Relaxed crystal structures

BaCo2OS2 (Pmmn), relaxed in r2SCAN:
{"group": "Pmmn", "origin": 2, "cell": {"a": 3.944, "b": 9.672, "c": 6.394}, "sites": [["Ba", "2b", 0.75, 0.25, 0.5196], ["Co", "4e", 0.25, 0.0766, 0.1274], ["S", "4e", 0.25, 0.0393, 0.7717], ["O", "2a", 0.25, 0.25, 0.2522]]}

BaCoMnOS2 (P21/m), relaxed in r2SCAN:
{"group": "P2_1/m", "cell": {"a": 6.493, "b": 3.991, "c": 9.74, "beta": 90.37}, "sites": [["Ba", "2e", 0.5171, 0.75, 0.2438], ["Co", "2e", 0.1288, 0.25, 0.0735], ["Mn", "2e", 0.1177, 0.25, 0.4171], ["S", "2e", 0.7758, 0.25, 0.0414], ["S", "2e", 0.7583, 0.25, 0.46], ["O", "2e", 0.2573, 0.25, 0.2447]]}

BaCoMnOSe2 (P21/m), relaxed in r2SCAN:
{"group": "P2_1/m", "cell": {"a": 6.741, "b": 4.132, "c": 9.967, "beta": 90.51}, "sites": [["Ba", "2e", 0.4988, 0.75, 0.2442], ["Co", "2e", 0.1316, 0.25, 0.0772], ["Mn", "2e", 0.1181, 0.25, 0.4123], ["Se", "2e", 0.7724, 0.25, 0.0463], ["Se", "2e", 0.7529, 0.25, 0.4569], ["O", "2e", 0.256, 0.25, 0.2448]]}
